Relaxed surfaces of ZnHgSi2As4 (I-4)

Miller indices refer to the conventional cell with roughly a = 5.8 Å, c = 10.9 Å. A slab's termination, or an adsorbate's site, needn't be the most stable one. Unless it was free, the lattice is the bulk crystal's, which may come from another functional.

A (110) slab (12 As, 3 Hg, 6 Si and 3 Zn atoms), relaxed in r2SCAN with the first 8 atoms held:
24
Lattice="6.8381 0 0 -2.0072 6.5369 0 0 0 24.516" pbc="T T F"
As 3.381 2.361 11.134
Si 3.419 0 11.194
Hg -1.004 3.268 11.194
As -0.856 5.88 11.254
As 2.6 5.733 13.07
Si 0 0 13.226
Zn 2.415 3.268 13.226
As 0.114 2.368 13.382
As -1.211 5.716 6.771
As 3.478 2.796 7.121
Hg 3.028 0.221 7.491
Si 5.586 3.653 7.666
As 0.191 2.402 8.961
Zn 4.864 6.418 9.073
Si 2.405 3.276 9.163
As 2.531 5.636 9.327
As -1.014 5.632 15.164
As 3.557 2.503 15.302
Si 5.81 3.263 15.285
Hg 1.536 6.348 15.447
Si 2.174 3.679 16.788
Zn 6.474 0.196 16.869
As 0.064 2.673 17.296
As 2.494 5.662 17.866

A (121) slab (20 As, 5 Hg, 10 Si and 5 Zn atoms), relaxed in r2SCAN with the first 14 atoms held:
40
Lattice="6.8381 0 0 0.4082 10.6143 0 0 0 26.3358" pbc="T T F"
Hg 1.412 9.929 11.131
As 2.302 3.884 11.268
Zn 6.838 3.112 11.757
As 1.264 7.494 12.076
Si 5.835 6.91 12.383
As 6.653 0.895 12.845
Si 4.423 0.093 13.008
As 5.872 4.752 13.342
Hg 3.419 3.89 13.634
As 4.717 8.46 13.771
Zn 2.415 7.688 14.26
As 3.271 1.455 14.579
Si 1.004 0.871 14.886
As 2.231 5.471 15.348
As 3.148 9.885 7.447
As 6.368 9.902 7.519
As 2.107 1.608 7.947
As 1.667 6.528 8.293
Si 1.364 8.893 8.542
Hg 6.349 5.235 8.938
Si 0.129 0.789 9.021
Zn 4.771 9.217 9.236
As 5.695 2.774 9.589
Si 3.411 2.231 9.905
As 4.687 6.923 10.295
Si 2.45 6.136 10.478
As 3.513 0.139 10.938
Si 6.85 4.655 15.459
As 1.39 9.32 15.864
As 6.576 2.387 16.235
Hg 5.599 8.803 16.222
Zn 4.225 1.664 16.9
As 5.615 6.085 16.857
Si 3.434 5.357 17.456
Si 3.011 9.039 17.548
Hg 1.477 2.755 18.012
Zn 0.559 6.557 18.278
As 4.775 10.241 18.287
As 3.761 3.401 18.703
As 2.733 7.134 18.939

A (102) slab (24 As, 6 Hg, 12 Si and 6 Zn atoms), relaxed in r2SCAN with the first 16 atoms held:
48
Lattice="5.7476 0 0 0 15.9094 0 0 0 24.3106" pbc="T T F"
As 4.379 13.815 11.043
Si 0 3.802 11.191
Hg 0 7.779 11.191
As 4.158 9.857 11.187
Zn 0 11.757 11.191
Si 0 15.734 11.191
As 4.463 1.805 11.28
As 4.243 5.64 11.254
As 1.505 3.784 13.03
Zn 2.874 1.725 13.178
Si 2.874 5.703 13.178
Si 2.874 9.68 13.178
As 1.369 11.518 13.241
Hg 2.874 13.658 13.178
As 1.284 15.736 13.173
As 1.589 7.683 13.267
As 4.366 2.108 6.677
As 3.812 14.048 6.982
As 4.327 5.909 7.138
As 4.189 9.656 7.24
Zn 5.243 0.004 7.619
Hg 5.354 12.083 7.582
Si 5.305 3.875 7.709
Si 5.383 7.818 7.991
Hg 3.061 1.817 9.019
As 1.628 7.882 9.083
Si 2.912 13.841 9.122
As 1.306 3.876 9.24
Zn 2.868 5.766 9.191
Si 2.889 9.902 9.187
As 1.378 15.687 9.237
As 1.579 11.85 9.271
As 4.343 9.683 15.084
As 4.319 1.546 15.168
As 4.172 5.727 15.154
Si 5.73 15.523 15.153
Hg 0.093 3.683 15.268
Zn 0.048 7.694 15.251
Si 0.058 11.583 15.253
As 4.46 13.554 15.269
Si 2.532 1.598 16.592
Si 2.372 5.539 16.645
Zn 2.446 13.511 16.629
Hg 2.312 9.451 16.825
As 1.269 15.65 17.136
As 1.058 11.666 17.347
As 1.619 3.51 17.532
As 1.104 7.203 17.476
